Relaxed crystal structures

Cs2MnSnTe4 (Fddd), relaxed in r2SCAN+rVV10:
{"group": "Fddd", "origin": 2, "cell": {"a": 6.768, "b": 14.936, "c": 25.973}, "sites": [["Cs", "16g", 0.125, 0.125, 0.4403], ["Mn", "8a", 0.125, 0.125, 0.125], ["Sn", "8b", 0.125, 0.125, 0.625], ["Te", "32h", 0.1241, 0.2751, 0.9363]]}

Tl2MnSnTe4 (I-42m), relaxed in r2SCAN+rVV10:
{"group": "I-42m", "cell": {"a": 8.52, "c": 7.067}, "sites": [["Tl", "4c", 0, 0.5, 0], ["Mn", "2a", 0, 0, 0], ["Sn", "2b", 0, 0, 0.5], ["Te", "8i", 0.1774, 0.1774, 0.2491]]}

Na2MnSnS4 (C2), relaxed in r2SCAN+rVV10:
{"group": "C2", "cell": {"a": 8.5, "b": 8.515, "c": 6.593, "beta": 130.07}, "sites": [["Na", "2a", 0, 0, 0], ["Na", "2b", 0, 0.2313, 0.5], ["Mn", "2a", 0, 0.4487, 0], ["Sn", "2b", 0, 0.6831, 0.5], ["S", "4c", 0.2105, 0.5204, 0.4603], ["S", "4c", 0.2328, 0.7929, 0.939]]}

Na2MnSnS4 (P2/m), relaxed in r2SCAN+rVV10:
{"group": "P2/m", "cell": {"a": 6.473, "b": 3.758, "c": 6.882, "beta": 107.93}, "sites": [["Mn", "1a", 0, 0, 0], ["Sn", "1e", 0.5, 0.5, 0], ["Na", "1f", 0, 0.5, 0.5], ["Na", "1g", 0.5, 0, 0.5], ["S", "2m", 0.26, 0, 0.7782], ["S", "2n", 0.755, 0.5, 0.7875]]}

Gd2SnSe5 (Pbam), relaxed in r2SCAN+rVV10:
{"group": "Pbam", "cell": {"a": 8.12, "b": 11.926, "c": 3.981}, "sites": [["Gd", "4g", 0.0285, 0.3264, 0], ["Sn", "2b", 0, 0, 0.5], ["Se", "2d", 0, 0.5, 0.5], ["Se", "4g", 0.1709, 0.098, 0], ["Se", "4h", 0.1786, 0.8052, 0.5]]}

Tl2MnSnSe4 (I-42m), relaxed in r2SCAN+rVV10:
{"group": "I-42m", "cell": {"a": 8.057, "c": 6.711}, "sites": [["Tl", "4c", 0, 0.5, 0], ["Mn", "2a", 0, 0, 0], ["Sn", "2b", 0, 0, 0.5], ["Se", "8i", 0.1702, 0.1702, 0.253]]}

Na2MgSnS4 (C2), relaxed in r2SCAN+rVV10:
{"group": "C2", "cell": {"a": 8.414, "b": 8.369, "c": 6.635, "beta": 129.49}, "sites": [["Na", "2a", 0, 0, 0], ["Na", "2b", 0, 0.2296, 0.5], ["Mg", "2a", 0, 0.4535, 0], ["Sn", "2b", 0, 0.6801, 0.5], ["S", "4c", 0.2142, 0.5126, 0.4659], ["S", "4c", 0.2296, 0.7838, 0.9384]]}
